Relaxed surfaces of AgAl8 (I4/mmm)

Miller indices refer to the conventional cell with roughly a = 8.6 Å, c = 4.0 Å. A slab's termination, or an adsorbate's site, needn't be the most stable one. Unless it was free, the lattice is the bulk crystal's, which may come from another functional.

A (301) slab (4 Ag and 32 Al atoms), relaxed in r2SCAN:
36
Lattice="8.5298 0 0 4.2649 7.3477 0 0 0 21.3495" pbc="T T F"
Al 8.53 1.614 7.239
Ag 4.265 4.064 7.193
Al 5.673 6.529 7.226
Al 8.53 6.517 7.245
Al 11.387 6.529 7.226
Al 2.847 1.614 7.253
Al 5.683 1.614 7.253
Al 7.102 4.071 7.257
Al 9.958 4.071 7.257
Al 1.427 2.44 9.528
Al 7.103 2.44 9.528
Al 2.842 4.895 9.547
Al 5.688 4.895 9.547
Al 8.53 4.897 9.509
Al 7.107 7.328 9.531
Al 9.953 7.328 9.531
Al 4.265 2.441 9.565
Ag 4.265 7.323 9.596
Al 1.427 0.808 11.821
Al 4.265 0.807 11.785
Al 7.103 0.808 11.821
Al 2.842 3.267 11.819
Al 5.688 3.267 11.819
Ag 8.53 3.272 11.754
Al 4.265 5.699 11.84
Al 7.107 5.7 11.803
Al 9.953 5.7 11.803
Al 2.847 1.634 14.096
Al 5.683 1.634 14.096
Al 8.53 1.634 14.111
Al 4.265 4.079 14.105
Al 7.122 4.067 14.123
Al 9.937 4.067 14.123
Al 5.693 6.525 14.093
Al 11.367 6.525 14.093
Ag 8.53 6.531 14.156

A (301) slab with O added as an adsorbate (4 Ag, 32 Al and 1 O atoms), relaxed in r2SCAN with the first 18 atoms held:
37
Lattice="4.2649 7.3477 0 -4.2649 7.3477 0 0 0 21.3495" pbc="T T F"
Ag 0 11.412 5.943
Al 0 1.614 5.989
Al -1.428 4.071 6.007
Al 1.428 4.071 6.007
Al -2.857 6.529 5.976
Al 0 6.517 5.995
Al 2.857 6.529 5.976
Al -1.418 8.962 6.003
Al 1.418 8.962 6.003
Al -2.842 4.895 8.297
Al 0 4.897 8.259
Al 2.842 4.895 8.297
Al -1.423 7.328 8.281
Al 1.423 7.328 8.281
Al -2.838 9.788 8.278
Al 0 9.789 8.315
Al 2.838 9.788 8.278
Ag 0 14.671 8.346
Ag 0 3.245 10.5
Al -1.422 5.709 10.572
Al 1.422 5.709 10.572
Al 0 8.147 10.61
Al -2.822 8.174 10.596
Al 2.822 8.174 10.596
Al -1.421 10.619 10.609
Al 1.42 10.619 10.609
Al 0 13.035 10.624
Al -1.383 4.083 12.847
Al 1.382 4.083 12.847
Al 0 1.642 12.895
Ag 0 6.5 12.889
Al -2.84 6.554 12.917
Al 2.839 6.554 12.917
Al -1.454 8.967 12.959
Al 1.454 8.967 12.958
Al 0 11.486 12.981
O 0 9.8 13.713

A (301) slab with O added as an adsorbate (4 Ag, 32 Al and 1 O atoms), relaxed in r2SCAN with the first 18 atoms held:
37
Lattice="4.2649 7.3477 0 -4.2649 7.3477 0 0 0 21.3495" pbc="T T F"
Ag 0 11.412 5.943
Al 0 1.614 5.989
Al -1.428 4.071 6.007
Al 1.428 4.071 6.007
Al -2.857 6.529 5.976
Al 0 6.517 5.995
Al 2.857 6.529 5.976
Al -1.418 8.962 6.003
Al 1.418 8.962 6.003
Al -2.842 4.895 8.297
Al 0 4.897 8.259
Al 2.842 4.895 8.297
Al -1.423 7.328 8.281
Al 1.423 7.328 8.281
Al -2.838 9.788 8.278
Al 0 9.789 8.315
Al 2.838 9.788 8.278
Ag 0 14.671 8.346
Ag 0 3.281 10.534
Al 0 13.044 10.508
Al -1.435 5.706 10.596
Al 1.435 5.706 10.596
Al -2.847 8.144 10.584
Al 0 8.138 10.573
Al 2.847 8.144 10.584
Al -1.417 10.632 10.587
Al 1.417 10.632 10.587
Al 0 1.667 12.862
Al -1.379 4.019 12.87
Al 1.379 4.019 12.87
Al -2.796 6.579 12.897
Al 2.796 6.579 12.897
Al -1.407 8.977 12.903
Al 1.407 8.977 12.903
Al 0 11.35 12.901
Ag 0 6.496 13.02
O 0 13.053 13.605
